Relaxed crystal structures

Na3Al5Se8 (P422), relaxed in r2SCAN:
{"group": "P422", "cell": {"a": 7.694, "c": 6.32}, "sites": [["Al", "1a", 0, 0, 0], ["Na", "1b", 0, 0, 0.5], ["Na", "1c", 0.5, 0.5, 0], ["Na", "1d", 0.5, 0.5, 0.5], ["Al", "2e", 0.5, 0, 0], ["Al", "2f", 0.5, 0, 0.5], ["Se", "8p", 0.1688, 0.6657, 0.2498]]}

Na15Al17Se32 (P1), relaxed in r2SCAN:
{"group": "P1", "cell": {"a": 13.204, "b": 13.277, "c": 9.419, "alpha": 89.89, "beta": 90.17, "gamma": 90.34}, "sites": [["Al", "1a", 0.969, 0.975, 0.958], ["Na", "1a", 0.4826, -0.0076, 0.066], ["Na", "1a", -0.0293, 0.4773, -0.0304], ["Na", "1a", 0.4828, 0.4904, 0.0816], ["Na", "1a", -0.0261, 0.2248, 0.2277], ["Na", "1a", 0.4645, 0.2428, 0.3324], ["Na", "1a", -0.0237, 0.7254, 0.2297], ["Na", "1a", 0.4659, 0.7442, 0.329], ["Na", "1a", 0.2146, 0.2337, 0.5685], ["Na", "1a", 0.7261, 0.2492, 0.4687], ["Na", "1a", 0.2149, 0.7326, 0.5735], ["Na", "1a", 0.7276, 0.7487, 0.4588], ["Na", "1a", 0.2309, -0.0163, 0.8246], ["Na", "1a", 0.7255, -0.0016, 0.7275], ["Na", "1a", 0.2336, 0.4813, 0.8312], ["Na", "1a", 0.7231, 0.502, 0.7373], ["Al", "1a", -0.0236, -0.0273, 0.5255], ["Al", "1a", 0.4665, 0.0002, 0.5282], ["Al", "1a", -0.0241, 0.472, 0.5282], ["Al", "1a", 0.4679, 0.5006, 0.5253], ["Al", "1a", -0.0317, 0.2242, 0.7775], ["Al", "1a", 0.4778, 0.2511, 0.7748], ["Al", "1a", -0.0286, 0.7236, 0.7749], ["Al", "1a", 0.4812, 0.7492, 0.7749], ["Al", "1a", 0.2292, 0.2252, 0.0259], ["Al", "1a", 0.7183, 0.255, 0.0284], ["Al", "1a", 0.2347, 0.7228, 0.0232], ["Al", "1a", 0.7218, 0.7534, 0.0293], ["Al", "1a", 0.219, -0.0263, 0.2733], ["Al", "1a", 0.7257, 0.0033, 0.2793], ["Al", "1a", 0.2181, 0.4751, 0.2755], ["Al", "1a", 0.7281, 0.5021, 0.2776], ["Se", "1a", 0.1294, 0.0896, 0.1232], ["Se", "1a", 0.6291, 0.1371, 0.1759], ["Se", "1a", 0.132, 0.5917, 0.1244], ["Se", "1a", 0.6315, 0.6366, 0.1757], ["Se", "1a", 0.3185, 0.3538, 0.1534], ["Se", "1a", 0.8198, 0.3746, 0.1543], ["Se", "1a", 0.3208, 0.8546, 0.1499], ["Se", "1a", 0.8187, 0.8735, 0.1621], ["Se", "1a", 0.1017, 0.3149, 0.8956], ["Se", "1a", 0.5989, 0.3517, 0.8985], ["Se", "1a", 0.1102, 0.8116, 0.8862], ["Se", "1a", 0.6042, 0.8498, 0.8958], ["Se", "1a", 0.3622, 0.1441, 0.9003], ["Se", "1a", 0.8391, 0.1452, 0.9175], ["Se", "1a", 0.3699, 0.6402, 0.9045], ["Se", "1a", 0.844, 0.6466, 0.9186], ["Se", "1a", 0.3773, 0.3707, 0.6489], ["Se", "1a", 0.8752, 0.3518, 0.655], ["Se", "1a", 0.3783, 0.8698, 0.6541], ["Se", "1a", 0.8778, 0.8484, 0.6468], ["Se", "1a", 0.0652, 0.0909, 0.6733], ["Se", "1a", 0.5666, 0.134, 0.6284], ["Se", "1a", 0.0666, 0.5871, 0.6768], ["Se", "1a", 0.5687, 0.6344, 0.6233], ["Se", "1a", 0.3323, 0.0813, 0.4024], ["Se", "1a", 0.856, 0.0826, 0.4152], ["Se", "1a", 0.3339, 0.5824, 0.4008], ["Se", "1a", 0.8575, 0.5816, 0.4144], ["Se", "1a", 0.0941, 0.3758, 0.396], ["Se", "1a", 0.5936, 0.4109, 0.3926], ["Se", "1a", 0.096, 0.8759, 0.3966], ["Se", "1a", 0.5937, 0.9118, 0.3979]]}

K15Al17Se32 (P1), relaxed in r2SCAN:
{"group": "P1", "cell": {"a": 11.492, "b": 11.434, "c": 12.819, "alpha": 90.03, "beta": 90.01, "gamma": 89.82}, "sites": [["Al", "1a", 0.074, 0.03, 0.02], ["K", "1a", -0.0165, -0.0021, 0.2568], ["K", "1a", -0.0037, 0.003, 0.5175], ["K", "1a", -0.0148, -0.001, 0.7794], ["K", "1a", 0.5053, 0.0025, 0.0162], ["K", "1a", 0.5018, 0.003, 0.2665], ["K", "1a", 0.4974, 0.0028, 0.516], ["K", "1a", 0.5013, 0.0016, 0.7652], ["K", "1a", -0.0045, 0.5049, 0.0153], ["K", "1a", -0.005, 0.5023, 0.266], ["K", "1a", -0.004, 0.5031, 0.5158], ["K", "1a", -0.0049, 0.5057, 0.7655], ["K", "1a", 0.5043, 0.5062, 0.0158], ["K", "1a", 0.4991, 0.5058, 0.2662], ["K", "1a", 0.4964, 0.5031, 0.5157], ["K", "1a", 0.5, 0.5031, 0.7654], ["Al", "1a", 0.2582, 0.2615, 0.0168], ["Al", "1a", 0.2514, 0.2517, 0.267], ["Al", "1a", 0.2464, 0.2518, 0.5158], ["Al", "1a", 0.2466, 0.2566, 0.7646], ["Al", "1a", 0.7493, 0.7543, 0.016], ["Al", "1a", 0.7478, 0.7501, 0.2656], ["Al", "1a", 0.7461, 0.7516, 0.5162], ["Al", "1a", 0.7443, 0.753, 0.7664], ["Al", "1a", 0.2492, 0.7515, 0.0133], ["Al", "1a", 0.2454, 0.754, 0.2664], ["Al", "1a", 0.2463, 0.7547, 0.5159], ["Al", "1a", 0.2475, 0.7525, 0.7653], ["Al", "1a", 0.7502, 0.252, 0.0161], ["Al", "1a", 0.7454, 0.2528, 0.2655], ["Al", "1a", 0.7473, 0.2536, 0.5156], ["Al", "1a", 0.7491, 0.2549, 0.7661], ["Se", "1a", 0.0962, 0.2485, 0.1371], ["Se", "1a", 0.4108, 0.2565, 0.1433], ["Se", "1a", 0.5902, 0.753, 0.1408], ["Se", "1a", 0.9049, 0.7489, 0.1416], ["Se", "1a", 0.2479, 0.5967, 0.1409], ["Se", "1a", 0.2521, 0.9133, 0.1376], ["Se", "1a", 0.7452, 0.0955, 0.1411], ["Se", "1a", 0.7491, 0.4112, 0.141], ["Se", "1a", 0.0892, 0.2525, 0.6419], ["Se", "1a", 0.4042, 0.2523, 0.6412], ["Se", "1a", 0.5877, 0.7519, 0.64], ["Se", "1a", 0.9028, 0.7528, 0.6415], ["Se", "1a", 0.247, 0.595, 0.6394], ["Se", "1a", 0.2463, 0.9119, 0.6418], ["Se", "1a", 0.7473, 0.0962, 0.6411], ["Se", "1a", 0.7474, 0.4122, 0.6401], ["Se", "1a", 0.2476, 0.0937, 0.3904], ["Se", "1a", 0.246, 0.4104, 0.3907], ["Se", "1a", 0.7465, 0.5929, 0.3918], ["Se", "1a", 0.7459, 0.909, 0.391], ["Se", "1a", 0.0886, 0.7545, 0.3904], ["Se", "1a", 0.4034, 0.7549, 0.3901], ["Se", "1a", 0.5888, 0.2541, 0.3918], ["Se", "1a", 0.9041, 0.252, 0.39], ["Se", "1a", 0.256, 0.098, 0.8944], ["Se", "1a", 0.2499, 0.4145, 0.8899], ["Se", "1a", 0.7481, 0.5948, 0.891], ["Se", "1a", 0.7429, 0.9104, 0.8906], ["Se", "1a", 0.0913, 0.7539, 0.891], ["Se", "1a", 0.4064, 0.7527, 0.8894], ["Se", "1a", 0.5916, 0.2539, 0.8911], ["Se", "1a", 0.9067, 0.2563, 0.8907]]}

Ba7AgAl17Se32 (P1), relaxed in r2SCAN:
{"group": "P1", "cell": {"a": 11.637, "b": 11.477, "c": 12.401, "alpha": 89.72, "beta": 89.92, "gamma": 89.76}, "sites": [["Al", "1a", 0.108, 0.044, 0.026], ["Ag", "1a", 0.9196, 0.9629, 0.0249], ["Ba", "1a", 0.0081, 0.0048, 0.504], ["Ba", "1a", 0.5169, 0.005, -0.001], ["Ba", "1a", 0.5127, 0.0051, 0.5027], ["Ba", "1a", 0.0078, 0.5047, 0.2538], ["Ba", "1a", 0.0084, 0.5076, 0.7539], ["Ba", "1a", 0.5121, 0.5084, 0.2532], ["Ba", "1a", 0.512, 0.505, 0.7475], ["Al", "1a", 0.276, 0.272, 0.0033], ["Al", "1a", 0.2708, 0.2482, 0.2533], ["Al", "1a", 0.2604, 0.2615, 0.503], ["Al", "1a", 0.257, 0.2522, 0.7515], ["Al", "1a", 0.7541, 0.7431, 0.0003], ["Al", "1a", 0.7583, 0.7589, 0.2503], ["Al", "1a", 0.7598, 0.7474, 0.5009], ["Al", "1a", 0.7578, 0.759, 0.7498], ["Al", "1a", 0.2594, 0.748, -0.0042], ["Al", "1a", 0.2579, 0.7647, 0.2521], ["Al", "1a", 0.2594, 0.7496, 0.5003], ["Al", "1a", 0.2591, 0.7586, 0.7507], ["Al", "1a", 0.7627, 0.2627, 0.0004], ["Al", "1a", 0.7577, 0.2488, 0.2525], ["Al", "1a", 0.7611, 0.2632, 0.5016], ["Al", "1a", 0.7645, 0.2523, 0.7528], ["Se", "1a", 0.1151, 0.2498, 0.124], ["Se", "1a", 0.4294, 0.2585, 0.129], ["Se", "1a", 0.5985, 0.7548, 0.1274], ["Se", "1a", 0.9131, 0.7448, 0.1241], ["Se", "1a", 0.2589, 0.6003, 0.1325], ["Se", "1a", 0.2718, 0.9177, 0.1174], ["Se", "1a", 0.7504, 0.098, 0.1224], ["Se", "1a", 0.7614, 0.4148, 0.1326], ["Se", "1a", 0.1012, 0.2564, 0.627], ["Se", "1a", 0.4166, 0.2524, 0.6296], ["Se", "1a", 0.6007, 0.7544, 0.6242], ["Se", "1a", 0.9167, 0.7543, 0.6261], ["Se", "1a", 0.2603, 0.5944, 0.6285], ["Se", "1a", 0.26, 0.9138, 0.6207], ["Se", "1a", 0.7614, 0.0982, 0.6226], ["Se", "1a", 0.7619, 0.4169, 0.6295], ["Se", "1a", 0.2632, 0.0956, 0.3833], ["Se", "1a", 0.2613, 0.4142, 0.3709], ["Se", "1a", 0.7591, 0.5937, 0.3724], ["Se", "1a", 0.7604, 0.9127, 0.3799], ["Se", "1a", 0.1005, 0.758, 0.3754], ["Se", "1a", 0.4166, 0.7585, 0.3747], ["Se", "1a", 0.6015, 0.2577, 0.3794], ["Se", "1a", 0.9179, 0.2532, 0.375], ["Se", "1a", 0.2679, 0.0994, 0.8878], ["Se", "1a", 0.2631, 0.4185, 0.8698], ["Se", "1a", 0.757, 0.5923, 0.8691], ["Se", "1a", 0.751, 0.9105, 0.8795], ["Se", "1a", 0.1028, 0.755, 0.8745], ["Se", "1a", 0.4191, 0.7542, 0.8739], ["Se", "1a", 0.6039, 0.2574, 0.8754], ["Se", "1a", 0.9199, 0.2606, 0.8771]]}

Ba7CuAl17Se32 (P1), relaxed in r2SCAN:
{"group": "P1", "cell": {"a": 11.539, "b": 11.423, "c": 12.408, "alpha": 89.91, "beta": 90.04, "gamma": 90.07}, "sites": [["Al", "1a", 0.1, 0.044, 0.026], ["Cu", "1a", 0.9174, 0.962, 0.0391], ["Ba", "1a", 0.0231, 0.013, 0.507], ["Ba", "1a", 0.5282, 0.0131, 1.0017], ["Ba", "1a", 0.5257, 0.0133, 0.5066], ["Ba", "1a", 0.0222, 0.5137, 0.2551], ["Ba", "1a", 0.0235, 0.5158, 0.7561], ["Ba", "1a", 0.5257, 0.5149, 0.2547], ["Ba", "1a", 0.5266, 0.5135, 0.754], ["Al", "1a", 0.2819, 0.2745, 0.0062], ["Al", "1a", 0.2799, 0.2532, 0.2555], ["Al", "1a", 0.2739, 0.2692, 0.5059], ["Al", "1a", 0.2685, 0.257, 0.7551], ["Al", "1a", 0.7724, 0.7582, 0.0051], ["Al", "1a", 0.7725, 0.7714, 0.2547], ["Al", "1a", 0.774, 0.757, 0.5058], ["Al", "1a", 0.7766, 0.7722, 0.7559], ["Al", "1a", 0.2712, 0.7565, 1], ["Al", "1a", 0.2706, 0.773, 0.2549], ["Al", "1a", 0.2744, 0.7566, 0.5038], ["Al", "1a", 0.2732, 0.767, 0.7544], ["Al", "1a", 0.7801, 0.2683, 0.0025], ["Al", "1a", 0.7751, 0.2534, 0.255], ["Al", "1a", 0.775, 0.2712, 0.5043], ["Al", "1a", 0.7787, 0.2598, 0.7556], ["Se", "1a", 0.121, 0.2538, 0.1279], ["Se", "1a", 0.4388, 0.2638, 0.1307], ["Se", "1a", 0.6134, 0.7643, 0.1298], ["Se", "1a", 0.9315, 0.7672, 0.1304], ["Se", "1a", 0.2724, 0.6071, 0.135], ["Se", "1a", 0.2771, 0.9267, 0.1207], ["Se", "1a", 0.7727, 0.1012, 0.123], ["Se", "1a", 0.7759, 0.4204, 0.1353], ["Se", "1a", 0.113, 0.2645, 0.6288], ["Se", "1a", 0.4303, 0.2599, 0.6337], ["Se", "1a", 0.6163, 0.7651, 0.6316], ["Se", "1a", 0.9337, 0.7638, 0.6295], ["Se", "1a", 0.276, 0.6015, 0.6324], ["Se", "1a", 0.2748, 0.9218, 0.6244], ["Se", "1a", 0.7753, 0.1058, 0.6252], ["Se", "1a", 0.7748, 0.4256, 0.6331], ["Se", "1a", 0.2758, 0.1017, 0.3865], ["Se", "1a", 0.2745, 0.4211, 0.373], ["Se", "1a", 0.7735, 0.6042, 0.3748], ["Se", "1a", 0.7734, 0.9238, 0.3857], ["Se", "1a", 0.1136, 0.7641, 0.3799], ["Se", "1a", 0.4316, 0.7663, 0.3772], ["Se", "1a", 0.6159, 0.2631, 0.3798], ["Se", "1a", 0.9342, 0.2626, 0.3793], ["Se", "1a", 0.2708, 0.1026, 0.8902], ["Se", "1a", 0.2757, 0.4237, 0.8743], ["Se", "1a", 0.7748, 0.6051, 0.8753], ["Se", "1a", 0.7745, 0.9267, 0.8857], ["Se", "1a", 0.1147, 0.7642, 0.877], ["Se", "1a", 0.4333, 0.7626, 0.8791], ["Se", "1a", 0.6183, 0.2643, 0.8794], ["Se", "1a", 0.9371, 0.2676, 0.8786]]}

Ba7CuAl17Se32 (P1), relaxed in r2SCANh:
{"group": "P1", "cell": {"a": 11.538, "b": 11.412, "c": 12.388, "alpha": 89.89, "beta": 90.03, "gamma": 90.05}, "sites": [["Al", "1a", 0.1, 0.044, 0.026], ["Cu", "1a", 0.917, 0.9621, 0.0397], ["Ba", "1a", 0.022, 0.0126, 0.5075], ["Ba", "1a", 0.5275, 0.0126, 0.0022], ["Ba", "1a", 0.5247, 0.0129, 0.5069], ["Ba", "1a", 0.0212, 0.5133, 0.2555], ["Ba", "1a", 0.0223, 0.5155, 0.7567], ["Ba", "1a", 0.5246, 0.5146, 0.2555], ["Ba", "1a", 0.5255, 0.513, 0.7538], ["Al", "1a", 0.2814, 0.2747, 0.0068], ["Al", "1a", 0.2791, 0.2529, 0.256], ["Al", "1a", 0.2728, 0.2688, 0.5063], ["Al", "1a", 0.2674, 0.2569, 0.7555], ["Al", "1a", 0.7708, 0.7568, 0.0053], ["Al", "1a", 0.7714, 0.7709, 0.255], ["Al", "1a", 0.773, 0.7565, 0.5061], ["Al", "1a", 0.7752, 0.7717, 0.7562], ["Al", "1a", 0.2705, 0.7561, 0.0003], ["Al", "1a", 0.2697, 0.7728, 0.2552], ["Al", "1a", 0.2731, 0.7564, 0.5041], ["Al", "1a", 0.2723, 0.7668, 0.7548], ["Al", "1a", 0.7787, 0.2682, 0.003], ["Al", "1a", 0.7739, 0.2532, 0.2554], ["Al", "1a", 0.7741, 0.2708, 0.5048], ["Al", "1a", 0.7777, 0.2594, 0.756], ["Se", "1a", 0.1207, 0.2538, 0.1283], ["Se", "1a", 0.4378, 0.2635, 0.1312], ["Se", "1a", 0.6124, 0.7637, 0.1303], ["Se", "1a", 0.9297, 0.766, 0.1304], ["Se", "1a", 0.2714, 0.607, 0.1355], ["Se", "1a", 0.2765, 0.9262, 0.1209], ["Se", "1a", 0.7712, 0.1015, 0.1235], ["Se", "1a", 0.7747, 0.42, 0.1358], ["Se", "1a", 0.1122, 0.2642, 0.6293], ["Se", "1a", 0.4288, 0.2595, 0.6341], ["Se", "1a", 0.6155, 0.7645, 0.6317], ["Se", "1a", 0.9321, 0.7633, 0.6299], ["Se", "1a", 0.2747, 0.6015, 0.6328], ["Se", "1a", 0.2737, 0.9214, 0.6247], ["Se", "1a", 0.7742, 0.1055, 0.6256], ["Se", "1a", 0.7738, 0.4249, 0.6335], ["Se", "1a", 0.2748, 0.1016, 0.387], ["Se", "1a", 0.2735, 0.4205, 0.3734], ["Se", "1a", 0.7724, 0.6039, 0.3752], ["Se", "1a", 0.7724, 0.923, 0.3859], ["Se", "1a", 0.1129, 0.7639, 0.3801], ["Se", "1a", 0.4302, 0.766, 0.3776], ["Se", "1a", 0.6151, 0.2628, 0.3804], ["Se", "1a", 0.9328, 0.2621, 0.3796], ["Se", "1a", 0.2703, 0.1028, 0.8908], ["Se", "1a", 0.2747, 0.4234, 0.8746], ["Se", "1a", 0.7733, 0.6044, 0.8752], ["Se", "1a", 0.7731, 0.9253, 0.8863], ["Se", "1a", 0.1142, 0.7639, 0.8774], ["Se", "1a", 0.4321, 0.7622, 0.8793], ["Se", "1a", 0.6175, 0.264, 0.8797], ["Se", "1a", 0.9355, 0.2673, 0.8792]]}

Ca7AgAl17Se32 (P1), relaxed in r2SCAN:
{"group": "P1", "cell": {"a": 10.9, "b": 10.835, "c": 12.432, "alpha": 89.72, "beta": 90, "gamma": 89.5}, "sites": [["Al", "1a", 0.105, 0.042, 0.025], ["Ag", "1a", 0.9153, 0.9404, 0.0156], ["Ca", "1a", 0.0029, -0.0044, 0.5058], ["Ca", "1a", 0.5134, -0.0025, 0.0049], ["Ca", "1a", 0.5068, -0.0033, 0.503], ["Ca", "1a", -0.0008, 0.4976, 0.26], ["Ca", "1a", 0.0022, 0.4993, 0.7555], ["Ca", "1a", 0.5082, 0.5003, 0.2554], ["Ca", "1a", 0.5081, 0.4967, 0.7488], ["Al", "1a", 0.2781, 0.2754, 0.0038], ["Al", "1a", 0.2676, 0.2419, 0.2545], ["Al", "1a", 0.2566, 0.2574, 0.504], ["Al", "1a", 0.2576, 0.2417, 0.7509], ["Al", "1a", 0.7456, 0.7271, 0.0018], ["Al", "1a", 0.7521, 0.7509, 0.2522], ["Al", "1a", 0.7535, 0.7353, 0.5029], ["Al", "1a", 0.748, 0.7532, 0.7494], ["Al", "1a", 0.2549, 0.7317, 0.997], ["Al", "1a", 0.2552, 0.7579, 0.2542], ["Al", "1a", 0.2537, 0.7373, 0.5011], ["Al", "1a", 0.2524, 0.7499, 0.751], ["Al", "1a", 0.7597, 0.258, 0.002], ["Al", "1a", 0.7509, 0.2354, 0.2548], ["Al", "1a", 0.7581, 0.2574, 0.5023], ["Al", "1a", 0.762, 0.241, 0.7537], ["Se", "1a", 0.1044, 0.2533, 0.1233], ["Se", "1a", 0.4372, 0.2571, 0.1324], ["Se", "1a", 0.582, 0.7427, 0.1295], ["Se", "1a", 0.9159, 0.723, 0.1273], ["Se", "1a", 0.2532, 0.5811, 0.1382], ["Se", "1a", 0.2785, 0.914, 0.1168], ["Se", "1a", 0.7388, 0.0811, 0.1213], ["Se", "1a", 0.7593, 0.4135, 0.1389], ["Se", "1a", 0.0887, 0.2461, 0.629], ["Se", "1a", 0.4258, 0.2445, 0.6279], ["Se", "1a", 0.5822, 0.7456, 0.6235], ["Se", "1a", 0.92, 0.7471, 0.6286], ["Se", "1a", 0.2548, 0.5754, 0.6307], ["Se", "1a", 0.2521, 0.9133, 0.6192], ["Se", "1a", 0.7596, 0.0801, 0.6205], ["Se", "1a", 0.7571, 0.4171, 0.633], ["Se", "1a", 0.2605, 0.0807, 0.3856], ["Se", "1a", 0.2545, 0.4178, 0.3709], ["Se", "1a", 0.7531, 0.5747, 0.3725], ["Se", "1a", 0.7536, 0.912, 0.3842], ["Se", "1a", 0.0852, 0.7524, 0.3755], ["Se", "1a", 0.4228, 0.7476, 0.3777], ["Se", "1a", 0.5864, 0.2493, 0.3822], ["Se", "1a", 0.9243, 0.2417, 0.3752], ["Se", "1a", 0.2779, 0.0878, 0.8916], ["Se", "1a", 0.262, 0.4217, 0.8641], ["Se", "1a", 0.7514, 0.5744, 0.8652], ["Se", "1a", 0.73, 0.9084, 0.8819], ["Se", "1a", 0.0868, 0.7368, 0.8749], ["Se", "1a", 0.4225, 0.7426, 0.8738], ["Se", "1a", 0.5918, 0.2501, 0.8763], ["Se", "1a", 0.9276, 0.2602, 0.8774]]}

Ca7CuAl17Se32 (P1), relaxed in r2SCAN:
{"group": "P1", "cell": {"a": 10.804, "b": 10.768, "c": 12.44, "alpha": 89.92, "beta": 90.03, "gamma": 90.25}, "sites": [["Al", "1a", 0.095, 0.038, 0.025], ["Cu", "1a", 0.9066, 0.9429, 0.0388], ["Ca", "1a", 0.0166, 1.0018, 0.51], ["Ca", "1a", 0.5227, 1.0005, 0.0052], ["Ca", "1a", 0.5189, 1.0024, 0.5079], ["Ca", "1a", 0.0142, 0.504, 0.264], ["Ca", "1a", 0.016, 0.5055, 0.7599], ["Ca", "1a", 0.5196, 0.5043, 0.2585], ["Ca", "1a", 0.5209, 0.5033, 0.7546], ["Al", "1a", 0.2833, 0.2754, 0.0082], ["Al", "1a", 0.2756, 0.2437, 0.2578], ["Al", "1a", 0.2688, 0.2626, 0.5081], ["Al", "1a", 0.2674, 0.2448, 0.7555], ["Al", "1a", 0.7617, 0.7391, 0.0071], ["Al", "1a", 0.7645, 0.7599, 0.2571], ["Al", "1a", 0.7665, 0.7423, 0.5082], ["Al", "1a", 0.7655, 0.764, 0.7563], ["Al", "1a", 0.2657, 0.7376, 1.0024], ["Al", "1a", 0.2668, 0.7635, 0.2581], ["Al", "1a", 0.2673, 0.7416, 0.5059], ["Al", "1a", 0.2661, 0.7572, 0.7562], ["Al", "1a", 0.7725, 0.2639, 0.0056], ["Al", "1a", 0.7657, 0.2409, 0.259], ["Al", "1a", 0.7698, 0.2644, 0.5067], ["Al", "1a", 0.7726, 0.2462, 0.7579], ["Se", "1a", 0.1096, 0.2542, 0.1284], ["Se", "1a", 0.4463, 0.2587, 0.1351], ["Se", "1a", 0.5945, 0.7489, 0.133], ["Se", "1a", 0.9323, 0.7432, 0.133], ["Se", "1a", 0.2644, 0.5846, 0.1419], ["Se", "1a", 0.2816, 0.9207, 0.1209], ["Se", "1a", 0.7542, 0.0847, 0.1241], ["Se", "1a", 0.7722, 0.4202, 0.1428], ["Se", "1a", 0.0988, 0.2512, 0.6321], ["Se", "1a", 0.438, 0.2505, 0.633], ["Se", "1a", 0.5964, 0.7534, 0.6313], ["Se", "1a", 0.9357, 0.755, 0.6325], ["Se", "1a", 0.2682, 0.5803, 0.6366], ["Se", "1a", 0.2672, 0.9196, 0.6237], ["Se", "1a", 0.7699, 0.0858, 0.6241], ["Se", "1a", 0.7694, 0.4242, 0.6385], ["Se", "1a", 0.2698, 0.0838, 0.3903], ["Se", "1a", 0.2683, 0.4221, 0.3741], ["Se", "1a", 0.7652, 0.5819, 0.376], ["Se", "1a", 0.7669, 0.9205, 0.3899], ["Se", "1a", 0.0971, 0.7544, 0.3813], ["Se", "1a", 0.4365, 0.7539, 0.3815], ["Se", "1a", 0.5982, 0.2534, 0.3848], ["Se", "1a", 0.9382, 0.2507, 0.3806], ["Se", "1a", 0.2782, 0.0885, 0.8949], ["Se", "1a", 0.2737, 0.4253, 0.8701], ["Se", "1a", 0.7658, 0.5837, 0.8716], ["Se", "1a", 0.7556, 0.9222, 0.8894], ["Se", "1a", 0.0981, 0.7448, 0.879], ["Se", "1a", 0.4365, 0.7506, 0.8803], ["Se", "1a", 0.6019, 0.2548, 0.8813], ["Se", "1a", 0.9408, 0.2646, 0.8811]]}
